Relaxed point defects in AgZn2InS4 (I-4)

Each is one defect in a periodic cell, named by the atoms that it adds and removes. Nearby atoms may have rearranged, and its site needn't be the most stable one. Unless it was free, the lattice is the bulk crystal's, which may come from another functional.

One Zn vacancy (Ag8In8S32Zn15), relaxed in r2SCAN:
63
Lattice="-11.2178 0 0 0 -11.2178 0 16.8267 16.8267 11.1219" pbc="T T T"
Zn -2.814 -8.423 0.006
Ag 0 -5.609 0
Zn -8.404 -2.794 0.006
Ag -5.609 0 0
Ag 0 0 0.033
S -7.025 -7.15 1.403
S -1.432 -7.148 1.398
S -4.192 -4.067 1.403
S 1.432 -4.069 1.398
S -1.439 -1.559 1.398
S -7.035 -1.533 1.412
S -4.182 1.533 1.412
S 1.439 1.559 1.398
In -2.798 -5.599 2.787
In 2.798 -5.619 2.787
Zn -5.597 -2.781 2.786
Zn 0.037 -2.772 2.795
In -2.741 0.038 2.819
In 2.741 -0.038 2.819
Zn -5.621 2.781 2.786
Zn -0.037 2.772 2.795
S -1.263 -4.22 4.165
S 4.34 -4.216 4.165
S -4.323 -1.372 4.163
S 1.157 -1.311 4.168
S -1.157 1.311 4.168
S 4.323 1.372 4.163
S -4.34 4.216 4.165
S 1.263 4.22 4.165
Ag 2.726 -2.73 5.47
Ag -2.726 2.73 5.47
Zn 5.609 0 5.556
Zn 0 5.609 5.566
Zn 5.609 5.609 5.561
Ag 2.73 2.726 5.652
Ag 8.488 8.492 5.652
S 1.311 1.157 6.954
S 6.998 1.263 6.957
S 4.216 4.34 6.957
S 9.846 4.323 6.959
S 1.372 6.895 6.959
S 7.002 6.878 6.957
S 4.22 9.955 6.957
S 9.907 10.061 6.954
In 11.256 2.741 8.303
In 5.619 2.798 8.335
Zn 2.781 5.621 8.336
Zn 8.436 5.597 8.336
In 5.599 8.42 8.335
In 11.179 8.477 8.303
Zn 8.446 11.18 8.327
Zn 2.772 11.255 8.327
S 7.15 4.192 9.719
S 12.751 4.182 9.71
S 4.067 7.025 9.719
S 9.685 7.035 9.71
S 7.148 9.786 9.724
S 12.777 9.779 9.724
S 4.069 12.65 9.724
S 9.659 12.656 9.724
Zn 8.423 8.404 11.116
Ag 11.218 11.218 11.089
Zn 14.012 14.032 11.116
